Relaxed structures from a DFT study of Cd on W's site in free-standing monolayer 2H-WSe2

They can include metastable forms and reference structures, such as a clean host or a free molecule. Learned potentials proposed many of the starting structures, and made any amorphous part.

A slab (CdSe72W35, charge +1, net moment 5 μB), relaxed in r2SCAN+rVV10:
108
Lattice="19.7951 0 0 -9.8975 17.143 0 0 0 19" pbc="T T F"
Se 3.306 1.908 7.849
Se 6.611 1.909 7.831
Se 9.899 1.909 7.828
Se 13.188 1.909 7.833
Se 0 2.076 7.822
Se -1.657 4.832 7.804
Se 1.659 4.831 7.803
Se 4.959 4.769 7.831
Se 8.253 4.764 7.831
Se 11.546 4.764 7.832
Se 14.839 4.769 7.833
Se -3.304 7.631 7.831
Se 0.001 7.644 7.833
Se 3.306 7.631 7.83
Se 6.603 7.617 7.828
Se 9.899 7.616 7.832
Se 13.195 7.617 7.828
Se -4.94 10.465 7.83
Se -1.644 10.478 7.827
Se 1.648 10.479 7.828
Se 4.943 10.465 7.831
Se 8.248 10.465 7.832
Se 11.55 10.466 7.832
Se -6.542 13.292 7.803
Se -3.276 13.321 7.832
Se 0.002 13.329 7.828
Se 3.279 13.321 7.834
Se 6.543 13.291 7.805
Se -8.1 16.105 7.821
Se 8.1 16.106 7.823
Se -4.883 16.163 7.803
Se -1.635 16.19 7.83
Se 1.638 16.19 7.832
Se 4.885 16.163 7.806
Se 16.493 1.907 7.853
Se 9.898 13.328 7.851
Cd 0.001 0 9.501
W 9.898 0.007 9.499
W 4.965 2.866 9.498
W 8.256 2.859 9.498
W 11.542 2.859 9.499
W 14.833 2.866 9.5
W -1.693 2.985 9.5
W 1.695 2.983 9.499
W -3.304 5.732 9.499
W 0.001 5.74 9.498
W 3.307 5.731 9.498
W 6.604 5.719 9.498
W 9.899 5.715 9.498
W 13.194 5.719 9.499
W -1.653 8.584 9.498
W 1.656 8.583 9.498
W 4.956 8.568 9.498
W 8.248 8.565 9.499
W 11.55 8.566 9.499
W 14.841 8.568 9.498
W -6.585 11.415 9.498
W -3.29 11.418 9.498
W 0.001 11.429 9.498
W 3.293 11.418 9.499
W 6.588 11.414 9.5
W 9.899 11.412 9.499
W -8.159 14.185 9.499
W 8.162 14.184 9.501
W -4.925 14.273 9.498
W -1.635 14.284 9.498
W 1.638 14.284 9.5
W 4.927 14.273 9.501
W -6.466 17.119 9.498
W -3.28 17.14 9.498
W 3.282 17.14 9.501
W 6.467 17.118 9.502
Se 3.307 1.908 11.147
Se 16.493 1.908 11.149
Se 9.899 13.327 11.149
Se 6.61 1.909 11.164
Se 9.898 1.909 11.169
Se 13.187 1.909 11.167
Se 0.001 2.078 11.178
Se -1.656 4.833 11.195
Se 1.66 4.832 11.193
Se 4.959 4.769 11.164
Se 8.252 4.764 11.164
Se 11.545 4.764 11.165
Se 14.839 4.77 11.166
Se -3.304 7.632 11.166
Se 0.002 7.644 11.164
Se 3.306 7.631 11.166
Se 6.603 7.617 11.168
Se 9.899 7.616 11.165
Se 13.195 7.618 11.169
Se -4.94 10.465 11.166
Se -1.645 10.478 11.169
Se 1.647 10.478 11.169
Se 4.942 10.464 11.167
Se 8.248 10.465 11.166
Se 11.551 10.465 11.165
Se -6.54 13.292 11.194
Se -3.276 13.321 11.164
Se 0.001 13.329 11.17
Se 3.278 13.32 11.165
Se 6.543 13.29 11.195
Se -8.097 16.105 11.178
Se 8.1 16.105 11.18
Se -4.883 16.163 11.193
Se -1.635 16.19 11.166
Se 1.636 16.19 11.168
Se 4.884 16.163 11.197

A slab (CdSe72W35, charge +2), relaxed in HSE06:
108
Lattice="19.7233 0 0 -9.8616 17.0809 0 0 0 19" pbc="T T F"
Se 6.579 1.903 7.835
Se 9.861 1.905 7.831
Se 13.144 1.904 7.836
Se 0 2.131 7.803
Se 4.937 4.746 7.835
Se 8.22 4.746 7.838
Se 11.502 4.746 7.839
Se 14.784 4.746 7.836
Se -1.666 4.844 7.813
Se 1.665 4.845 7.812
Se -3.297 7.612 7.835
Se 0 7.627 7.836
Se 3.297 7.612 7.835
Se 6.58 7.588 7.831
Se 9.861 7.589 7.839
Se 13.142 7.588 7.831
Se -4.918 10.42 7.835
Se -1.638 10.442 7.83
Se 1.639 10.442 7.83
Se 4.918 10.421 7.836
Se 8.22 10.432 7.836
Se 11.502 10.431 7.836
Se -6.499 13.216 7.813
Se 6.499 13.218 7.813
Se -3.256 13.267 7.836
Se 0.001 13.279 7.831
Se 3.257 13.268 7.837
Se -8.014 16.013 7.801
Se 8.018 16.017 7.805
Se -4.834 16.101 7.812
Se -1.621 16.13 7.835
Se 1.622 16.131 7.836
Se 4.834 16.102 7.814
Se 3.259 1.881 7.871
Se 16.463 1.883 7.871
Se 9.862 13.317 7.871
Cd 0.006 0.001 9.497
W 6.605 0 9.501
W 9.862 0.013 9.502
W 13.119 0 9.502
W 8.222 2.845 9.501
W 11.5 2.845 9.502
W 4.938 2.851 9.501
W 14.785 2.852 9.502
W -1.651 3.008 9.501
W 1.651 3.009 9.5
W -3.303 5.72 9.501
W 0 5.736 9.501
W 3.302 5.72 9.501
W 6.574 5.698 9.501
W 9.86 5.694 9.502
W 13.147 5.699 9.502
W 4.941 8.535 9.502
W 8.213 8.538 9.502
W 11.508 8.537 9.502
W 14.781 8.534 9.502
W -1.648 8.559 9.502
W 1.648 8.559 9.501
W -6.559 11.36 9.502
W -3.274 11.374 9.502
W 0 11.388 9.502
W 3.274 11.375 9.502
W 6.559 11.362 9.502
W 9.861 11.379 9.502
W -8.082 14.148 9.501
W 8.083 14.147 9.502
W -4.894 14.213 9.502
W -1.625 14.229 9.502
W 1.626 14.229 9.502
W 4.895 14.214 9.502
W -6.43 17.005 9.502
W 6.431 17.008 9.501
Se 3.258 1.881 11.131
Se 16.464 1.883 11.132
Se 9.862 13.318 11.132
Se 6.578 1.904 11.167
Se 9.861 1.905 11.172
Se 13.144 1.904 11.168
Se 0 2.13 11.198
Se 4.937 4.746 11.167
Se 8.219 4.746 11.164
Se 11.502 4.746 11.165
Se 14.785 4.747 11.168
Se -1.666 4.844 11.19
Se 1.665 4.844 11.19
Se -3.297 7.612 11.168
Se 0 7.627 11.167
Se 3.297 7.612 11.168
Se 6.58 7.588 11.172
Se 9.861 7.589 11.165
Se 13.142 7.588 11.172
Se -4.918 10.42 11.169
Se -1.638 10.442 11.173
Se 1.639 10.442 11.173
Se 4.918 10.42 11.168
Se 8.22 10.432 11.168
Se 11.502 10.431 11.168
Se -6.5 13.217 11.19
Se 6.5 13.218 11.191
Se -3.257 13.268 11.167
Se 0 13.279 11.173
Se 3.257 13.268 11.168
Se -8.016 16.016 11.199
Se 8.021 16.018 11.196
Se -4.833 16.101 11.19
Se -1.621 16.13 11.168
Se 1.622 16.131 11.168
Se 4.836 16.102 11.191

A slab (CdSe72W35, charge +2, net moment 2 μB), relaxed in HSE06:
108
Lattice="19.7233 0 0 -9.8616 17.0809 0 0 0 19" pbc="T T F"
Se 6.57 1.901 7.836
Se 9.863 1.9 7.829
Se 13.155 1.9 7.837
Se 0.004 2.176 7.797
Se 4.934 4.745 7.833
Se 8.219 4.738 7.838
Se 11.507 4.738 7.838
Se 14.792 4.743 7.835
Se -1.664 4.867 7.809
Se 1.667 4.869 7.808
Se -3.298 7.623 7.834
Se 0 7.645 7.834
Se 3.299 7.623 7.834
Se 6.578 7.58 7.831
Se 9.863 7.574 7.834
Se 13.147 7.58 7.831
Se -4.925 10.427 7.832
Se 4.923 10.425 7.831
Se 8.213 10.406 7.835
Se 11.51 10.407 7.835
Se -1.642 10.454 7.83
Se 1.64 10.454 7.83
Se -6.523 13.23 7.809
Se 6.52 13.224 7.811
Se 9.861 13.237 7.846
Se -3.27 13.275 7.837
Se -0.001 13.289 7.829
Se 3.268 13.274 7.837
Se -8.085 16.011 7.83
Se 8.081 16.006 7.825
Se -4.869 16.098 7.803
Se -1.635 16.135 7.838
Se 1.633 16.134 7.838
Se 4.867 16.098 7.808
Se 3.245 1.886 7.871
Se 16.483 1.882 7.874
W 6.575 -0.001 9.5
W 9.861 0.013 9.5
W 13.145 -0.001 9.501
Cd -0.007 0.06 9.496
W 8.221 2.838 9.5
W 11.505 2.837 9.501
W 14.797 2.849 9.501
W 4.929 2.852 9.5
W -1.646 3.037 9.501
W 1.651 3.039 9.5
W -3.302 5.73 9.501
W 3.304 5.731 9.5
W 6.572 5.69 9.5
W 9.863 5.684 9.5
W 13.154 5.69 9.501
W 0.001 5.757 9.501
W 4.943 8.541 9.5
W 8.217 8.517 9.5
W 11.509 8.518 9.5
W 14.78 8.542 9.5
W -1.65 8.571 9.5
W 1.649 8.571 9.5
W 9.861 11.342 9.5
W -3.284 11.38 9.5
W -0.001 11.399 9.5
W 3.282 11.38 9.5
W 6.561 11.357 9.5
W 13.161 11.362 9.5
W 8.147 14.099 9.501
W 11.574 14.1 9.5
W -4.914 14.223 9.5
W -1.633 14.234 9.5
W 1.631 14.233 9.501
W 4.911 14.22 9.501
W -6.46 17.005 9.5
W 6.465 16.999 9.501
Se 3.246 1.886 11.128
Se 16.483 1.883 11.128
Se 6.57 1.901 11.164
Se 9.862 1.9 11.171
Se 13.155 1.9 11.166
Se 0.004 2.175 11.203
Se 4.934 4.745 11.166
Se 8.219 4.738 11.162
Se 11.507 4.738 11.162
Se 14.792 4.744 11.167
Se -1.664 4.868 11.193
Se 1.668 4.869 11.193
Se -3.298 7.623 11.167
Se 0 7.645 11.167
Se 3.299 7.623 11.166
Se 6.578 7.58 11.169
Se 9.863 7.574 11.166
Se 13.147 7.58 11.17
Se -4.925 10.427 11.169
Se 4.923 10.425 11.169
Se 8.213 10.406 11.166
Se 11.51 10.407 11.166
Se -1.642 10.454 11.17
Se 1.64 10.454 11.17
Se -6.523 13.23 11.192
Se 6.521 13.225 11.19
Se 9.861 13.238 11.155
Se -3.27 13.275 11.163
Se -0.001 13.289 11.171
Se 3.267 13.274 11.164
Se -8.087 16.014 11.167
Se 8.084 16.006 11.174
Se -4.869 16.099 11.196
Se -1.635 16.135 11.162
Se 1.632 16.134 11.163
Se 4.867 16.098 11.195

A slab (CdSe72W35, charge +1, net moment 1 μB), relaxed in HSE06:
108
Lattice="19.7233 0 0 -9.8616 17.0809 0 0 0 19" pbc="T T F"
Se 6.572 1.9 7.835
Se 9.862 1.9 7.834
Se 13.151 1.9 7.836
Se 0 2.168 7.794
Se 4.934 4.742 7.837
Se 8.219 4.741 7.839
Se 11.506 4.741 7.839
Se 14.79 4.741 7.837
Se -1.665 4.861 7.813
Se 1.666 4.861 7.813
Se -3.298 7.619 7.834
Se 0 7.639 7.834
Se 3.298 7.62 7.834
Se 6.578 7.584 7.833
Se 9.862 7.581 7.836
Se 13.146 7.584 7.834
Se -4.919 10.424 7.831
Se -1.64 10.449 7.831
Se 1.64 10.449 7.831
Se 4.919 10.424 7.831
Se 8.215 10.418 7.836
Se 11.508 10.419 7.836
Se -6.521 13.226 7.824
Se 6.521 13.225 7.824
Se -3.265 13.271 7.835
Se 0 13.283 7.831
Se 3.265 13.271 7.835
Se -8.052 16.019 7.801
Se 8.05 16.019 7.801
Se -4.851 16.103 7.818
Se -1.627 16.129 7.836
Se 1.626 16.129 7.836
Se 4.851 16.103 7.819
Se 3.245 1.88 7.876
Se 16.48 1.88 7.877
Se 9.862 13.267 7.853
Cd -0.001 0.044 9.497
W 6.599 -0.001 9.5
W 9.861 0.007 9.501
W 13.124 0 9.501
W 4.931 2.845 9.5
W 8.218 2.841 9.5
W 11.505 2.841 9.501
W 14.792 2.844 9.501
W -1.644 3.025 9.501
W 1.644 3.024 9.5
W -3.302 5.73 9.501
W 3.303 5.731 9.5
W 6.572 5.692 9.5
W 9.862 5.688 9.5
W 13.152 5.692 9.5
W 0 5.754 9.5
W 4.939 8.54 9.5
W 8.217 8.526 9.5
W 11.507 8.526 9.5
W 14.784 8.541 9.5
W -1.649 8.565 9.5
W 1.649 8.565 9.5
W -6.555 11.354 9.501
W -3.279 11.378 9.501
W 0 11.393 9.5
W 3.28 11.379 9.5
W 6.555 11.352 9.5
W 9.861 11.36 9.5
W -8.144 14.134 9.5
W 8.144 14.134 9.5
W -4.897 14.216 9.501
W -1.631 14.229 9.501
W 1.631 14.229 9.501
W 4.897 14.215 9.501
W -6.47 16.99 9.501
W 6.471 16.988 9.501
Se 3.245 1.881 11.124
Se 16.48 1.88 11.124
Se 9.862 13.267 11.148
Se 6.572 1.9 11.165
Se 9.862 1.901 11.167
Se 13.151 1.9 11.166
Se 0 2.168 11.206
Se 4.934 4.742 11.164
Se 8.219 4.741 11.162
Se 11.505 4.741 11.162
Se 14.79 4.742 11.164
Se -1.665 4.861 11.188
Se 1.666 4.861 11.187
Se -3.298 7.619 11.167
Se 0 7.639 11.167
Se 3.298 7.619 11.167
Se 6.578 7.584 11.167
Se 9.862 7.581 11.164
Se 13.146 7.584 11.167
Se -4.919 10.424 11.17
Se -1.64 10.449 11.17
Se 1.64 10.449 11.169
Se 4.919 10.424 11.169
Se 8.215 10.418 11.165
Se 11.508 10.419 11.165
Se -6.522 13.226 11.177
Se 6.522 13.225 11.176
Se -3.265 13.27 11.166
Se 0 13.283 11.17
Se 3.265 13.27 11.166
Se -8.053 16.021 11.198
Se 8.053 16.02 11.198
Se -4.851 16.104 11.183
Se -1.627 16.129 11.165
Se 1.626 16.129 11.165
Se 4.851 16.103 11.183

A slab (CdSe72W35, charge +1, net moment 3 μB), relaxed in HSE06:
108
Lattice="19.7233 0 0 -9.8616 17.0809 0 0 0 19" pbc="T T F"
Se 6.593 1.905 7.837
Se 9.873 1.9 7.833
Se 13.164 1.895 7.837
Se 0.041 2.127 7.802
Se 8.232 4.744 7.836
Se 11.517 4.738 7.84
Se 14.803 4.733 7.837
Se -1.649 4.838 7.815
Se 1.674 4.844 7.816
Se 4.949 4.76 7.835
Se -3.293 7.612 7.837
Se 0.001 7.631 7.835
Se 3.296 7.617 7.831
Se 6.583 7.587 7.835
Se 9.87 7.581 7.837
Se 13.153 7.581 7.833
Se -4.93 10.433 7.836
Se -1.648 10.448 7.832
Se 1.632 10.445 7.833
Se 4.913 10.418 7.831
Se 8.214 10.415 7.835
Se 11.509 10.42 7.837
Se 6.504 13.209 7.817
Se -6.536 13.254 7.81
Se -3.279 13.28 7.839
Se -0.011 13.284 7.832
Se 3.254 13.265 7.834
Se 8.039 15.982 7.8
Se -8.099 16.065 7.832
Se -4.884 16.114 7.81
Se -1.638 16.134 7.835
Se 1.622 16.127 7.837
Se 4.846 16.091 7.815
Se 3.304 1.918 7.853
Se 16.497 1.863 7.881
Se 9.854 13.262 7.854
W 6.586 0 9.5
W 9.857 0.007 9.5
Cd 19.665 0.035 9.499
W 8.236 2.847 9.5
W 11.518 2.838 9.5
W 14.809 2.837 9.501
W 4.957 2.865 9.5
W -1.604 2.996 9.501
W 1.708 2.995 9.501
W -3.291 5.716 9.501
W 0.005 5.744 9.501
W 3.31 5.736 9.5
W 6.589 5.697 9.5
W 9.873 5.688 9.5
W 13.164 5.688 9.5
W 4.936 8.538 9.5
W 8.223 8.527 9.5
W 11.514 8.525 9.5
W 14.784 8.541 9.5
W -1.647 8.562 9.5
W 1.648 8.559 9.5
W 6.549 11.346 9.5
W -6.569 11.379 9.5
W -3.288 11.383 9.5
W -0.009 11.392 9.5
W 3.273 11.374 9.5
W 9.859 11.357 9.5
W -8.154 14.139 9.5
W 8.122 14.105 9.5
W -4.924 14.23 9.5
W -1.64 14.237 9.5
W 1.623 14.226 9.5
W 4.889 14.205 9.5
W 6.465 16.972 9.5
W -6.459 17.074 9.5
W 3.265 17.073 9.501
Se 3.305 1.917 11.146
Se 16.497 1.863 11.121
Se 9.854 13.262 11.147
Se 6.593 1.905 11.163
Se 9.873 1.9 11.167
Se 13.164 1.895 11.164
Se 0.041 2.127 11.2
Se 8.232 4.744 11.163
Se 11.517 4.738 11.161
Se 14.803 4.733 11.164
Se -1.649 4.838 11.187
Se 1.674 4.844 11.185
Se 4.949 4.76 11.165
Se -3.293 7.613 11.164
Se 0.001 7.631 11.166
Se 3.296 7.617 11.169
Se 6.583 7.587 11.165
Se 9.869 7.581 11.163
Se 13.153 7.581 11.167
Se -4.93 10.433 11.165
Se -1.648 10.448 11.169
Se 1.632 10.445 11.168
Se 4.913 10.417 11.169
Se 8.214 10.415 11.165
Se 11.509 10.42 11.163
Se 6.504 13.209 11.184
Se -6.536 13.254 11.19
Se -3.279 13.281 11.161
Se -0.011 13.284 11.169
Se 3.254 13.264 11.166
Se 8.04 15.982 11.199
Se -8.1 16.066 11.167
Se -4.884 16.115 11.19
Se -1.638 16.134 11.165
Se 1.622 16.127 11.164
Se 4.847 16.09 11.186

A slab (CdSe72W35, net moment 2 μB), relaxed in HSE06:
108
Lattice="19.7233 0 0 -9.8616 17.0809 0 0 0 19" pbc="T T F"
Se 6.564 1.896 7.833
Se 9.856 1.899 7.833
Se 13.138 1.902 7.838
Se -0.023 2.131 7.796
Se 4.924 4.736 7.832
Se 8.211 4.74 7.837
Se 11.498 4.743 7.836
Se -1.672 4.842 7.816
Se 1.655 4.843 7.815
Se 14.782 4.753 7.836
Se -3.295 7.617 7.829
Se -0.001 7.631 7.831
Se 3.293 7.615 7.832
Se 6.573 7.584 7.832
Se 9.857 7.584 7.835
Se 13.143 7.587 7.834
Se -4.912 10.418 7.828
Se -1.633 10.444 7.83
Se 1.645 10.447 7.83
Se 4.923 10.429 7.831
Se 8.217 10.427 7.836
Se 11.508 10.424 7.835
Se -6.503 13.211 7.815
Se 6.53 13.24 7.824
Se -3.253 13.263 7.831
Se 0.009 13.281 7.83
Se 3.273 13.276 7.836
Se -8.024 15.995 7.794
Se 8.065 16.044 7.791
Se -4.838 16.092 7.814
Se -1.62 16.125 7.833
Se 1.632 16.129 7.833
Se 4.869 16.115 7.826
Se 3.23 1.863 7.88
Se 16.436 1.896 7.862
Se 9.861 13.286 7.861
Cd 0.028 0.012 9.497
W 9.865 0.003 9.498
W 4.919 2.84 9.495
W 8.209 2.839 9.496
W 11.494 2.847 9.499
W 14.777 2.858 9.5
W -1.687 2.995 9.499
W 1.605 2.999 9.497
W -3.308 5.738 9.498
W -0.003 5.749 9.497
W 3.297 5.724 9.496
W 6.564 5.689 9.496
W 9.855 5.69 9.497
W 13.14 5.695 9.498
W 4.935 8.541 9.497
W 8.213 8.53 9.497
W 11.503 8.532 9.498
W 14.79 8.539 9.498
W -1.647 8.559 9.497
W 1.646 8.561 9.497
W -6.545 11.347 9.498
W -3.272 11.373 9.497
W 0.006 11.39 9.498
W 3.282 11.381 9.498
W 6.558 11.363 9.499
W 9.864 11.368 9.498
W -8.111 14.121 9.497
W -4.884 14.203 9.497
W -1.624 14.225 9.497
W 1.636 14.231 9.499
W 4.907 14.219 9.5
W 8.139 14.163 9.5
W -6.459 16.971 9.497
W 6.474 17.047 9.501
W -3.256 17.073 9.496
W 3.258 17.078 9.5
Se 3.231 1.864 11.112
Se 16.437 1.897 11.138
Se 9.863 13.285 11.136
Se 6.563 1.896 11.159
Se 9.854 1.9 11.162
Se 13.138 1.902 11.162
Se -0.021 2.132 11.199
Se 4.924 4.735 11.158
Se 8.211 4.74 11.156
Se 11.497 4.744 11.16
Se -1.671 4.844 11.18
Se 1.656 4.843 11.178
Se 14.781 4.755 11.162
Se -3.295 7.618 11.167
Se -0.001 7.631 11.164
Se 3.293 7.614 11.161
Se 6.573 7.583 11.161
Se 9.857 7.584 11.159
Se 13.143 7.588 11.161
Se -4.912 10.418 11.167
Se -1.634 10.444 11.165
Se 1.644 10.446 11.166
Se 4.922 10.427 11.165
Se 8.217 10.425 11.16
Se 11.508 10.424 11.161
Se -6.502 13.212 11.18
Se 6.53 13.239 11.175
Se -3.253 13.263 11.163
Se 0.007 13.281 11.166
Se 3.272 13.275 11.163
Se -8.023 15.996 11.2
Se 8.068 16.044 11.209
Se -4.838 16.092 11.179
Se -1.621 16.125 11.162
Se 1.63 16.129 11.166
Se 4.869 16.115 11.176

A slab (CdSe72W35), relaxed in HSE06:
108
Lattice="19.7233 0 0 -9.8616 17.0809 0 0 0 19" pbc="T T F"
Se 6.565 1.898 7.835
Se 9.857 1.9 7.833
Se 13.136 1.9 7.832
Se 16.437 1.903 7.849
Se 0.007 2.149 7.786
Se 4.926 4.737 7.835
Se 8.213 4.742 7.837
Se 11.499 4.745 7.834
Se 14.782 4.746 7.837
Se -1.663 4.821 7.831
Se 1.664 4.86 7.808
Se -3.296 7.61 7.829
Se -0.004 7.631 7.83
Se 3.295 7.62 7.832
Se 6.574 7.586 7.833
Se 9.859 7.586 7.834
Se 13.143 7.588 7.832
Se -4.92 10.422 7.829
Se -1.638 10.442 7.829
Se 1.642 10.447 7.829
Se 4.92 10.43 7.828
Se 8.213 10.425 7.832
Se 11.502 10.428 7.836
Se -6.519 13.231 7.831
Se 6.533 13.236 7.83
Se -3.255 13.262 7.83
Se 0.006 13.28 7.829
Se 3.271 13.276 7.83
Se 9.866 13.28 7.847
Se -7.999 16.013 7.785
Se -4.822 16.092 7.807
Se -1.616 16.125 7.832
Se 1.631 16.127 7.829
Se 4.868 16.121 7.83
Se 8.082 16.053 7.821
Se 3.225 1.862 7.895
Cd 0.055 0.033 9.5
W 9.868 0.002 9.497
W 13.113 0 9.497
W 4.924 2.843 9.498
W 8.212 2.842 9.497
W 11.498 2.848 9.497
W 14.777 2.845 9.498
W -1.696 2.953 9.499
W 1.601 3.03 9.5
W -3.304 5.729 9.498
W 3.3 5.731 9.498
W 6.567 5.691 9.497
W 9.857 5.691 9.496
W 13.142 5.696 9.497
W 0.009 5.752 9.498
W 4.935 8.546 9.497
W 8.215 8.533 9.496
W 11.504 8.532 9.496
W 14.788 8.538 9.497
W -1.65 8.558 9.497
W 1.644 8.563 9.497
W -6.553 11.355 9.497
W -3.276 11.374 9.497
W 0.002 11.389 9.496
W 3.28 11.384 9.496
W 6.556 11.356 9.497
W 9.852 11.374 9.497
W -8.156 14.135 9.498
W -4.877 14.214 9.498
W -1.625 14.224 9.497
W 1.637 14.23 9.496
W 4.899 14.216 9.497
W 8.155 14.18 9.498
W -6.44 16.953 9.5
W -3.25 17.074 9.498
W 6.497 17.05 9.498
Se 3.226 1.863 11.105
Se 16.435 1.903 11.148
Se 9.866 13.279 11.149
Se 6.567 1.898 11.16
Se 9.857 1.9 11.16
Se 13.135 1.9 11.163
Se 0.007 2.151 11.215
Se 4.927 4.738 11.16
Se 8.213 4.742 11.157
Se 11.499 4.745 11.159
Se 14.782 4.747 11.158
Se -1.663 4.823 11.166
Se 1.664 4.862 11.19
Se -3.296 7.611 11.165
Se -0.004 7.633 11.164
Se 3.295 7.621 11.162
Se 6.574 7.587 11.16
Se 9.859 7.585 11.159
Se 13.143 7.588 11.161
Se -4.919 10.422 11.165
Se -1.638 10.442 11.164
Se 1.642 10.447 11.164
Se 4.919 10.43 11.165
Se 8.213 10.424 11.162
Se 11.502 10.427 11.158
Se -6.519 13.23 11.165
Se 6.532 13.235 11.165
Se -3.254 13.262 11.164
Se 0.007 13.28 11.164
Se 3.27 13.276 11.163
Se -7.999 16.013 11.213
Se -4.82 16.091 11.19
Se -1.615 16.125 11.162
Se 1.63 16.126 11.165
Se 4.866 16.12 11.166
Se 8.082 16.052 11.176

A slab (CdSe72W35, net moment 4 μB), relaxed in HSE06:
108
Lattice="19.7233 0 0 -9.8616 17.0809 0 0 0 19" pbc="T T F"
Se 6.578 1.899 7.839
Se 9.863 1.899 7.837
Se 13.149 1.896 7.84
Se 0.009 2.117 7.786
Se 8.221 4.742 7.839
Se 11.507 4.741 7.84
Se 14.792 4.747 7.839
Se -1.658 4.829 7.822
Se 1.662 4.833 7.821
Se 4.936 4.75 7.838
Se -3.293 7.615 7.834
Se 0 7.627 7.836
Se 3.293 7.616 7.834
Se 6.577 7.586 7.836
Se 9.863 7.583 7.839
Se 13.149 7.586 7.837
Se -4.922 10.429 7.836
Se -1.641 10.447 7.834
Se 1.638 10.446 7.834
Se 4.919 10.425 7.835
Se 8.215 10.422 7.838
Se 11.509 10.423 7.838
Se -6.518 13.239 7.809
Se 6.514 13.23 7.812
Se -3.267 13.275 7.838
Se -0.002 13.284 7.834
Se 3.264 13.273 7.838
Se -8.084 16.032 7.822
Se 8.074 16.016 7.808
Se -4.874 16.103 7.81
Se -1.632 16.131 7.836
Se 1.63 16.129 7.836
Se 4.871 16.103 7.816
Se 3.273 1.902 7.864
Se 16.458 1.893 7.867
Se 9.858 13.273 7.861
Cd -0.01 0.031 9.496
W 9.861 0.003 9.501
W 8.222 2.844 9.5
W 11.505 2.843 9.501
W 14.791 2.849 9.501
W 4.939 2.853 9.5
W -1.655 2.977 9.501
W 1.665 2.983 9.5
W -3.297 5.731 9.501
W 0.001 5.742 9.501
W 3.301 5.733 9.5
W 6.578 5.694 9.5
W 9.864 5.688 9.501
W 13.15 5.693 9.501
W 4.934 8.54 9.501
W 8.217 8.53 9.501
W 11.509 8.53 9.501
W 14.789 8.542 9.501
W -1.648 8.561 9.501
W 1.647 8.561 9.501
W -6.559 11.37 9.501
W -3.28 11.381 9.501
W -0.002 11.393 9.501
W 3.277 11.379 9.501
W 6.556 11.362 9.501
W 9.861 11.362 9.5
W -8.126 14.127 9.5
W 8.122 14.127 9.5
W -4.908 14.219 9.501
W -1.633 14.233 9.501
W 1.63 14.232 9.501
W 4.904 14.214 9.501
W -6.457 17.044 9.5
W 6.466 17.034 9.5
W -3.272 17.074 9.5
W 3.267 17.072 9.501
Se 3.273 1.902 11.136
Se 16.459 1.893 11.134
Se 9.858 13.273 11.139
Se 6.578 1.899 11.162
Se 9.863 1.899 11.165
Se 13.149 1.897 11.162
Se 0.009 2.116 11.214
Se 8.221 4.742 11.162
Se 11.507 4.741 11.162
Se 14.792 4.747 11.163
Se -1.658 4.828 11.179
Se 1.663 4.833 11.179
Se 4.936 4.75 11.163
Se -3.293 7.615 11.167
Se 0 7.627 11.165
Se 3.293 7.616 11.167
Se 6.577 7.586 11.165
Se 9.863 7.583 11.162
Se 13.149 7.586 11.165
Se -4.922 10.429 11.166
Se -1.641 10.447 11.168
Se 1.638 10.446 11.168
Se 4.919 10.426 11.166
Se 8.215 10.422 11.163
Se 11.509 10.423 11.163
Se -6.518 13.239 11.192
Se 6.515 13.23 11.188
Se -3.268 13.275 11.163
Se -0.002 13.284 11.168
Se 3.264 13.273 11.164
Se -8.086 16.034 11.175
Se 8.078 16.017 11.189
Se -4.875 16.104 11.19
Se -1.633 16.131 11.165
Se 1.629 16.129 11.166
Se 4.872 16.103 11.186
